Relaxed structures from a DFT study of these cases:
- tetrakis(tert-butoxo)hafnium adsorbed on amorphous MoO3 with 4.1 OH per nm² (a model of molybdenum's native oxide)
- the reaction O-H* + Hf(OtBu)4 → O-Hf(OtBu)3* + tBuOH (Hf(OtBu)4 = tetrakis(tert-butoxo)hafnium) on amorphous MoO3 with 4.1 OH per nm² (a model of molybdenum's native oxide)
- the reaction Hf(OtBu)4 → HfC16H36O4(H)* (in which the surface's O-H bond parts, with what it took from the surface in brackets; Hf(OtBu)4 = tetrakis(tert-butoxo)hafnium) on amorphous MoO3 with 4.1 OH per nm² (a model of molybdenum's native oxide)
- the reaction Hf(OtBu)4 → Hf(OtBu)3* + OtBu* (Hf(OtBu)4 = tetrakis(tert-butoxo)hafnium) on amorphous MoO3 with 4.1 OH per nm² (a model of molybdenum's native oxide)

They can include metastable forms and reference structures, such as a clean host or a free molecule. Learned potentials proposed many of the starting structures, and made any amorphous part.

A slab (C12H32HfMo24O78), relaxed in r2SCAN+rVV10 with the first 43 atoms held:
147
Lattice="13 0 0 -6.5 11.2583 0 0 0 35" pbc="T T F"
O -2.151 4.494 6
O -0.95 9.185 7.228
O 8.567 1.091 7.396
Mo -2.117 4.834 7.626
O -1.539 6.527 7.747
O 6.435 5.624 7.984
O 9.152 5.327 8.115
O -0.499 4.087 8.322
O 10.257 3.019 8.429
O 5.813 8.746 8.506
O 2.169 2.164 8.592
O 3.189 4.625 8.637
Mo -1.074 8.255 8.609
O 0.763 7.199 8.722
Mo 8.963 1.84 8.828
O 2.924 8.847 8.979
O 7.749 3.328 9.081
Mo 7.602 5.463 9.164
O -2.623 8.65 9.317
O 4.824 2.537 9.488
Mo 2.947 3.269 9.6
O 0.022 9.267 9.84
O 9.829 0.616 9.915
O -0.38 1.605 9.936
O 7.693 7.056 9.885
Mo 1.635 8.255 9.87
Mo -0.291 3.282 9.985
O -5.095 9.765 10.029
O 7.378 1.193 10.089
Mo 6.277 8.704 10.109
O -2.503 11.09 10.23
Mo 6.331 2.698 10.397
O 1.331 3.843 10.587
O 6.424 4.612 10.554
O -1.199 6.78 10.633
O 5.244 7.024 10.683
O 5.21 9.742 10.908
Mo -3.538 9.984 10.949
O 9.081 5.018 10.977
O -1.529 3.874 11.064
O 2.178 7.141 11.236
O 3.85 4.557 11.278
O 2.118 9.838 11.312
O 3.041 2.054 11.45
Mo 9.023 0.251 11.62
O 9.078 2.45 11.696
Mo 4.908 5.76 11.883
O -2.699 8.597 11.978
O 5.975 2.444 12.057
Mo 9.673 4.038 12.275
Mo -1.51 7.231 12.259
O 7.203 8.273 12.303
O -4.081 10.909 12.347
O 10.33 0.201 12.651
O 0.158 7.719 12.782
O 7.541 0.513 12.856
O -2.147 5.748 12.937
O 0.866 2.09 13.027
Mo 2.757 1.704 13.136
O 6.125 5.121 13.091
O 3.911 6.654 13.075
Mo 1.936 7.004 13.212
O 11.086 3.089 13.512
O 4.578 0.723 13.617
O 8.604 4.386 13.607
O 1.461 5.488 13.768
O 3.37 3.084 13.873
Mo 6.293 1.172 13.994
Mo 7.112 8.39 14.039
Mo -0.526 2.265 14.247
O -1.891 8.028 14.451
O 2.172 8.057 14.54
O 5.692 9.271 14.514
O 6.577 2.864 14.629
O 7.181 6.722 14.804
O -4.485 9.158 14.757
O 11.972 0.709 14.856
O 2.149 0.777 14.888
Mo 6.756 4.757 14.887
H 2.853 9.439 14.986
H -2.244 10.762 14.958
O 3.277 10.296 15.263
O 6.594 0.256 15.366
O -0.006 3.218 15.562
O 5.344 4.952 15.747
O -2.472 10.407 15.842
H -0.934 4.592 15.885
H 8.495 6.874 15.852
O -1.654 5.255 16.041
Mo -2.498 8.397 16.022
O 8.024 4.668 16.211
Mo 4.832 10.416 16.225
O -3.661 6.877 16.363
Mo -4.411 11.087 16.416
O -6.135 10.703 16.608
O 10.147 2.972 16.95
Mo 9.831 4.685 16.936
O -1.248 8.083 17.078
O 4.881 8.97 17.085
O 10.822 0.369 17.389
H 5.745 2.515 17.378
O -3.865 9.347 17.382
O 2.423 0.945 17.618
H 2.272 9.189 17.698
H -4.57 8.823 17.778
H 0.642 9.791 18.043
H 6.384 4.835 18.107
C 5.762 2.192 18.422
H 0.053 2.904 18.39
H 6.024 1.131 18.451
O 9.915 5.205 18.526
C 1.49 9.242 18.456
Hf 9.615 1.594 18.645
O 8.066 2.806 18.609
H 1.162 8.225 18.676
H 4.756 2.313 18.831
C 6.458 4.498 19.141
C 6.784 3.009 19.206
H -0.496 4.311 19.326
O 8.83 0.018 19.376
H -0.032 0.615 19.398
C 0.008 3.345 19.389
H 4.045 9.275 19.475
H 5.503 4.702 19.63
H 7.239 5.072 19.645
H 1.032 3.507 19.732
C 2.003 9.935 19.713
O 10.94 2.254 19.828
C 3.265 9.259 20.239
C -0.742 2.421 20.343
C -0.079 1.049 20.4
H 0.019 10.45 20.402
H 3.064 8.219 20.503
H 7.101 1.501 20.723
C 6.842 2.558 20.663
H 0.939 1.125 20.788
C 0.919 9.965 20.785
H 12.348 0.38 21.045
H 0.658 8.95 21.089
H 3.628 9.781 21.127
H 5.878 2.707 21.155
H 7.597 3.136 21.201
C -0.861 3.039 21.729
H -1.375 3.999 21.666
H 1.266 10.513 21.662
H 0.127 3.198 22.165
H 11.569 2.381 22.387

A slab (C16H42HfMo24O79), relaxed in r2SCAN+rVV10 with the first 43 atoms held:
162
Lattice="13 0 0 -6.5 11.2583 0 0 0 35" pbc="T T F"
O -2.151 4.494 6
O -0.95 9.185 7.228
O 8.567 1.091 7.396
Mo -2.117 4.834 7.626
O -1.539 6.527 7.747
O 6.435 5.624 7.984
O 9.152 5.327 8.115
O -0.499 4.087 8.322
O 10.257 3.019 8.429
O 5.813 8.746 8.506
O 2.169 2.164 8.592
O 3.189 4.625 8.637
Mo -1.074 8.255 8.609
O 0.763 7.199 8.722
Mo 8.963 1.84 8.828
O 2.924 8.847 8.979
O 7.749 3.328 9.081
Mo 7.602 5.463 9.164
O -2.623 8.65 9.317
O 4.824 2.537 9.488
Mo 2.947 3.269 9.6
O 0.022 9.267 9.84
O 9.829 0.616 9.915
O -0.38 1.605 9.936
O 7.693 7.056 9.885
Mo 1.635 8.255 9.87
Mo -0.291 3.282 9.985
O -5.095 9.765 10.029
O 7.378 1.193 10.089
Mo 6.277 8.704 10.109
O -2.503 11.09 10.23
Mo 6.331 2.698 10.397
O 1.331 3.843 10.587
O 6.424 4.612 10.554
O -1.199 6.78 10.633
O 5.244 7.024 10.683
O 5.21 9.742 10.908
Mo -3.538 9.984 10.949
O 9.081 5.018 10.977
O -1.529 3.874 11.064
O 2.178 7.141 11.236
O 3.85 4.557 11.278
O 2.118 9.838 11.312
O 3.001 2.048 11.428
Mo 9.038 0.251 11.627
O 9.077 2.426 11.661
Mo 4.9 5.767 11.892
O -2.657 8.627 12.047
O 6.007 2.46 12.06
Mo 9.651 4.011 12.27
Mo -1.51 7.229 12.252
O -4.113 10.891 12.334
O 7.25 8.306 12.403
O 10.33 0.184 12.678
O 0.132 7.731 12.807
O 7.573 0.519 12.891
O -2.204 5.78 12.977
Mo 2.765 1.704 13.12
O 0.868 1.966 13.144
O 6.115 5.151 13.069
O 3.914 6.7 13.081
Mo 1.981 7.125 13.219
O 4.59 0.753 13.377
O 11.106 3.1 13.436
O 8.538 4.33 13.567
O 3.339 3.109 13.838
Mo 6.231 1.146 13.934
O 1.521 5.685 13.953
Mo 7.246 8.388 14.141
Mo -0.543 2.327 14.308
O 2.238 8.336 14.404
O 6.445 2.807 14.621
O 5.935 9.412 14.703
O -1.802 7.846 14.808
O -4.268 9.023 14.838
O 2.478 0.716 14.929
Mo 6.706 4.712 14.918
H -2.618 5.289 14.947
O 7.181 6.71 14.862
O 11.905 0.839 15.071
H 3.05 9.439 15.123
O 6.355 0.151 15.319
O 0.052 3.334 15.512
O -2.537 4.604 15.623
O 3.544 10.182 15.583
O 5.26 4.972 15.719
H -1.457 10.65 15.849
H 8.43 6.762 16.035
O 7.879 4.513 16.205
O -2.276 10.229 16.23
Mo -2.544 8.25 16.298
Mo 5.121 10.489 16.41
Mo -4.145 11.159 16.507
O -3.767 6.809 16.604
H 2.103 6.673 16.692
O -5.912 10.988 16.665
H 0.925 8.889 16.819
H 3.592 7.592 16.992
Mo 9.721 4.468 17.332
O 5.414 9.105 17.326
O 9.949 2.782 17.496
C 2.774 7.047 17.468
O -1.453 7.765 17.518
O -4 9.33 17.481
H 2.208 9.891 17.503
H 10.669 1.314 17.58
O 11.055 0.398 17.69
O 2.787 1.039 17.655
H -4.846 8.898 17.66
C 1.43 9.17 17.745
H 6.643 6.535 17.755
H 5.968 4.122 17.992
H 3.2 6.191 17.997
O -1.889 5.213 18.156
C 2.008 7.939 18.439
H 0.708 9.658 18.403
H -0.228 3.024 18.583
O 8.511 4.808 18.675
C 6.86 6.561 18.824
C 6.24 4.132 19.047
H 1.892 4.271 19.001
O 0.927 7.178 18.951
H 7.644 7.295 19.028
H 6.61 3.146 19.331
C 7.295 5.194 19.33
H 5.95 6.879 19.336
H 3.761 8.902 19.273
Hf -0.765 6.427 19.38
H -1.699 9.982 19.515
C -0.235 2.681 19.621
H 5.34 4.346 19.627
C 2.886 8.348 19.617
H 0.27 1.713 19.663
H -1.273 2.547 19.935
C 1.893 3.936 20.041
H 2.48 3.018 20.1
H -3.952 9.097 20.136
H 3.22 7.459 20.156
H 2.323 8.98 20.308
C 0.464 3.697 20.523
O -0.255 4.922 20.463
O -1.86 7.53 20.511
H -0.302 9.68 20.569
C -1.377 9.876 20.554
H 2.371 4.706 20.651
C 7.649 5.244 20.813
H 8.476 5.936 20.977
H -1.563 10.821 21.07
H 7.947 4.256 21.164
C -2.128 8.73 21.224
C -3.631 8.984 21.173
H 6.785 5.578 21.39
H -4.174 8.153 21.625
H -3.885 9.898 21.714
C 0.453 3.228 21.974
H 0.988 2.281 22.079
H -0.574 3.088 22.314
H 0.931 3.972 22.613
H -0.584 8.338 22.681
C -1.657 8.536 22.661
H -2.172 7.686 23.112
H -1.859 9.426 23.26

A slab (C16H42HfMo24O79), relaxed in r2SCAN+rVV10 with the first 43 atoms held:
162
Lattice="13 0 0 -6.5 11.2583 0 0 0 35" pbc="T T F"
O -2.15 4.494 6
O -0.95 9.185 7.229
O 8.567 1.091 7.396
Mo -2.117 4.834 7.626
O -1.539 6.527 7.747
O 6.435 5.624 7.984
O 9.152 5.327 8.115
O -0.499 4.086 8.322
O 10.257 3.019 8.43
O 5.812 8.746 8.506
O 2.169 2.164 8.592
O 3.189 4.625 8.637
Mo -1.074 8.255 8.609
O 0.763 7.199 8.722
Mo 8.962 1.84 8.828
O 2.924 8.847 8.979
O 7.749 3.328 9.081
Mo 7.602 5.463 9.164
O -2.623 8.65 9.317
O 4.824 2.537 9.488
Mo 2.947 3.269 9.6
O 0.022 9.267 9.84
O 9.829 0.616 9.915
O -0.38 1.605 9.937
O 7.693 7.056 9.885
Mo 1.635 8.255 9.87
Mo -0.29 3.282 9.985
O -5.095 9.765 10.029
O 7.378 1.193 10.089
Mo 6.277 8.704 10.109
O -2.503 11.09 10.23
Mo 6.331 2.698 10.397
O 1.331 3.843 10.587
O 6.424 4.612 10.554
O -1.199 6.78 10.633
O 5.244 7.024 10.683
O 5.21 9.742 10.908
Mo -3.538 9.984 10.949
O 9.081 5.018 10.977
O -1.529 3.874 11.064
O 2.178 7.141 11.236
O 3.85 4.557 11.278
O 2.118 9.838 11.312
O 3.006 2.056 11.454
Mo 9.036 0.251 11.626
O 9.086 2.446 11.7
Mo 4.904 5.766 11.888
O -2.689 8.61 11.999
O 5.996 2.443 12.056
Mo 9.662 4.039 12.288
Mo -1.495 7.244 12.255
O -4.127 10.893 12.335
O 7.163 8.231 12.362
O 10.338 0.19 12.667
O 0.181 7.751 12.743
O 7.57 0.515 12.894
O -2.165 5.779 12.944
Mo 2.755 1.666 13.131
O 0.872 2.02 13.139
O 6.126 5.13 13.057
O 3.921 6.694 13.081
Mo 1.974 7.111 13.215
O 4.58 0.705 13.395
O 11.103 3.157 13.504
O 8.6 4.347 13.647
Mo 6.22 1.127 13.937
O 3.365 3.029 13.903
O 1.505 5.649 13.901
Mo 7.156 8.342 14.093
Mo -0.514 2.38 14.326
O 2.228 8.282 14.446
O -1.72 7.964 14.489
O 6.422 2.794 14.618
O 5.816 9.353 14.638
O -4.339 9.006 14.703
O 2.38 0.634 14.949
Mo 6.586 4.702 14.941
O 7.113 6.689 14.861
H 2.946 9.521 15.023
O 11.988 0.857 15.051
O 6.358 0.137 15.322
H 9.723 3.829 15.271
O 3.451 10.321 15.375
O 0.073 3.375 15.545
O 5.091 4.947 15.639
H 8.595 6.59 15.664
H -1.492 10.593 15.758
Mo -2.441 8.127 16.039
O -3.521 6.572 16.103
O -2.295 10.118 16.098
O 10.052 3.658 16.168
O 7.666 4.537 16.311
Mo 5.016 10.445 16.279
Mo -4.215 10.907 16.428
H 2.136 6.273 16.577
O -5.978 10.653 16.614
H 1.136 8.546 16.862
H 3.696 6.979 17.037
H 10.89 1.387 17.249
O -1.266 7.617 17.16
O -3.915 9.004 17.299
O 4.999 9.08 17.253
C 2.796 6.493 17.418
O 11.048 0.473 17.535
H -4.668 8.462 17.572
H 2.53 9.34 17.606
O 2.679 0.691 17.675
Mo 9.361 4.621 17.665
C 1.663 8.712 17.802
H 3.08 5.547 17.883
O -2.087 5.279 18.245
H 5.66 5.254 18.254
O 8.231 5.944 18.385
C 2.084 7.385 18.426
H 1.002 9.252 18.483
H 6.265 7.645 18.616
O 9.036 3.338 18.697
O 0.913 6.699 18.848
H 6.532 3.964 19.112
C 6.156 4.986 19.188
H -1.494 10.8 19.194
Hf -0.932 6.634 19.305
H 3.866 8.147 19.385
C 7.285 5.958 19.493
C 6.779 7.39 19.544
C 2.948 7.626 19.659
H 7.609 8.08 19.709
O -1.683 8.291 19.918
H -3.755 9.912 19.907
H -0.963 3.07 20.01
H 5.416 5.019 19.99
H 3.205 6.674 20.128
H -0.053 10.395 20.148
C -1.125 10.594 20.201
H 6.068 7.515 20.363
H 2.404 8.235 20.386
H 1.271 4.136 20.487
H 8.386 4.564 20.735
H 5.221 0.226 20.813
C 8.027 5.593 20.771
C -1.858 9.396 20.793
O -0.924 5.564 20.892
H 8.88 6.259 20.921
C -3.351 9.687 20.895
C -1.248 3.209 21.055
H 10.671 3.348 21.098
H -3.876 8.824 21.308
C 0.979 4.269 21.53
H -3.533 10.545 21.545
H -0.991 2.302 21.606
C -0.534 4.425 21.64
H 7.357 5.692 21.628
H 1.477 5.162 21.913
H 1.323 3.404 22.101
H -0.222 8.796 22.07
C -1.287 9.02 22.157
H -1.792 8.133 22.544
H -1.412 9.837 22.871
C -0.954 4.656 23.088
H -2.034 4.807 23.144
H -0.459 5.545 23.484
H -0.688 3.801 23.713

A slab (C16H42HfMo24O79), relaxed in r2SCAN+rVV10 with the first 43 atoms held:
162
Lattice="13 0 0 -6.5 11.2583 0 0 0 35" pbc="T T F"
O -2.15 4.494 6
O -0.95 9.185 7.229
O 8.567 1.091 7.396
Mo -2.117 4.834 7.626
O -1.539 6.527 7.747
O 6.435 5.624 7.984
O 9.152 5.327 8.115
O -0.499 4.086 8.322
O 10.257 3.019 8.43
O 5.812 8.746 8.506
O 2.169 2.164 8.592
O 3.189 4.625 8.637
Mo -1.074 8.255 8.609
O 0.763 7.199 8.722
Mo 8.962 1.84 8.828
O 2.924 8.847 8.979
O 7.749 3.328 9.081
Mo 7.602 5.463 9.164
O -2.623 8.65 9.317
O 4.824 2.537 9.488
Mo 2.947 3.269 9.6
O 0.022 9.267 9.84
O 9.829 0.616 9.915
O -0.38 1.605 9.937
O 7.693 7.056 9.885
Mo 1.635 8.255 9.87
Mo -0.29 3.282 9.985
O -5.095 9.765 10.029
O 7.378 1.193 10.089
Mo 6.277 8.704 10.109
O -2.503 11.09 10.23
Mo 6.331 2.698 10.397
O 1.331 3.843 10.587
O 6.424 4.612 10.554
O -1.199 6.78 10.633
O 5.244 7.024 10.683
O 5.21 9.742 10.908
Mo -3.538 9.984 10.949
O 9.081 5.018 10.977
O -1.529 3.874 11.064
O 2.178 7.141 11.236
O 3.85 4.557 11.278
O 2.118 9.838 11.312
O 3.032 2.049 11.467
Mo 9.038 0.247 11.621
O 9.074 2.454 11.707
Mo 4.916 5.755 11.886
O -2.725 8.58 11.971
O 5.99 2.455 12.06
Mo 9.669 4.044 12.28
Mo -1.505 7.243 12.259
O 7.058 8.227 12.341
O -4.092 10.89 12.345
O 10.341 0.194 12.659
O 7.555 0.507 12.843
O 0.168 7.744 12.766
O -2.143 5.761 12.932
O 0.837 2.03 12.995
O 6.098 5.087 13.128
O 3.925 6.669 13.067
Mo 2.744 1.681 13.157
Mo 1.951 7.067 13.208
O 11.079 3.096 13.493
O 4.601 0.727 13.554
O 8.608 4.409 13.62
O 1.485 5.572 13.823
O 3.328 3.069 13.902
Mo 6.301 1.159 13.974
Mo 7.037 8.368 14.073
Mo -0.528 2.271 14.216
O -1.834 8.077 14.449
O 2.215 8.178 14.483
O 6.603 2.84 14.642
O 5.67 9.307 14.648
O -4.478 9.076 14.651
H -2.206 10.709 14.802
O 2.185 0.715 14.859
O 11.921 0.787 14.936
Mo 6.746 4.719 14.919
O 7.085 6.711 14.852
H 2.887 9.521 15.065
O 6.585 0.219 15.333
O 3.342 10.347 15.389
O 0.038 3.293 15.466
H -0.877 4.596 15.653
O -1.632 5.248 15.745
O -2.417 10.382 15.698
O 5.348 4.879 15.806
H 8.422 6.838 15.762
Mo -2.565 8.397 15.99
O 8.046 4.635 16.236
O -3.672 6.811 16.151
H 1.11 5.966 16.329
Mo 4.906 10.437 16.333
Mo -4.352 10.994 16.412
O -6.132 10.708 16.587
Mo 9.934 4.751 16.763
H 2.795 6.212 16.81
O 10.203 3.073 16.897
C 1.756 6.356 17.117
H 1.569 7.426 17.221
O -1.456 7.9 17.198
O -3.857 9.314 17.182
H 10.725 1.422 17.278
O 4.852 9.058 17.277
O 10.939 0.493 17.527
H 1.092 3.715 17.519
O 2.529 0.835 17.615
H 0.66 9.737 17.669
H 2.764 3.947 18.037
C 1.721 4.141 18.299
O -2.781 5.402 18.336
C 1.469 5.639 18.43
H -1.58 10.565 18.409
C 1.072 10.023 18.639
H 1.432 11.051 18.565
O 0.095 5.839 18.749
H -3.602 8.578 18.661
H 7.049 8.487 18.781
H 1.924 9.377 18.861
H 1.503 3.631 19.239
H 3.381 6.156 19.308
H 5.621 0.6 19.387
Hf -1.361 6.929 19.367
O -3.391 7.974 19.409
C -1.18 10.809 19.395
H 7.633 6.168 19.494
C 2.319 6.226 19.555
H -5.261 9.885 19.631
H 2.064 7.275 19.711
C 0.003 9.902 19.724
O -0.46 8.564 19.772
C 7.383 8.859 19.751
H -1.974 10.681 20.133
C -4.538 7.969 20.343
H 6.52 8.878 20.419
H 2.145 5.684 20.487
C 7.985 6.532 20.462
H 8.795 5.891 20.81
H 7.453 0.005 21.123
H 0.283 4.415 21.134
O -1.708 6.161 21.099
C 0.58 10.238 21.096
H -1.26 3.558 21.209
H 7.16 6.473 21.174
H 1.404 9.561 21.33
H -3.718 9.554 21.555
C -4.034 8.516 21.667
C -0.562 4.174 21.78
H -0.189 10.124 21.862
H -3.189 7.926 22.019
C -1.25 5.454 22.242
H 0.564 6.619 22.348
H -4.829 8.476 22.414
H -0.201 3.596 22.633
H 9.84 4.494 22.558
C -0.276 6.357 22.994
C -2.459 5.121 23.112
H -0.775 7.28 23.295
H -2.976 6.032 23.418
H 0.109 5.861 23.887
H -2.15 4.582 24.009
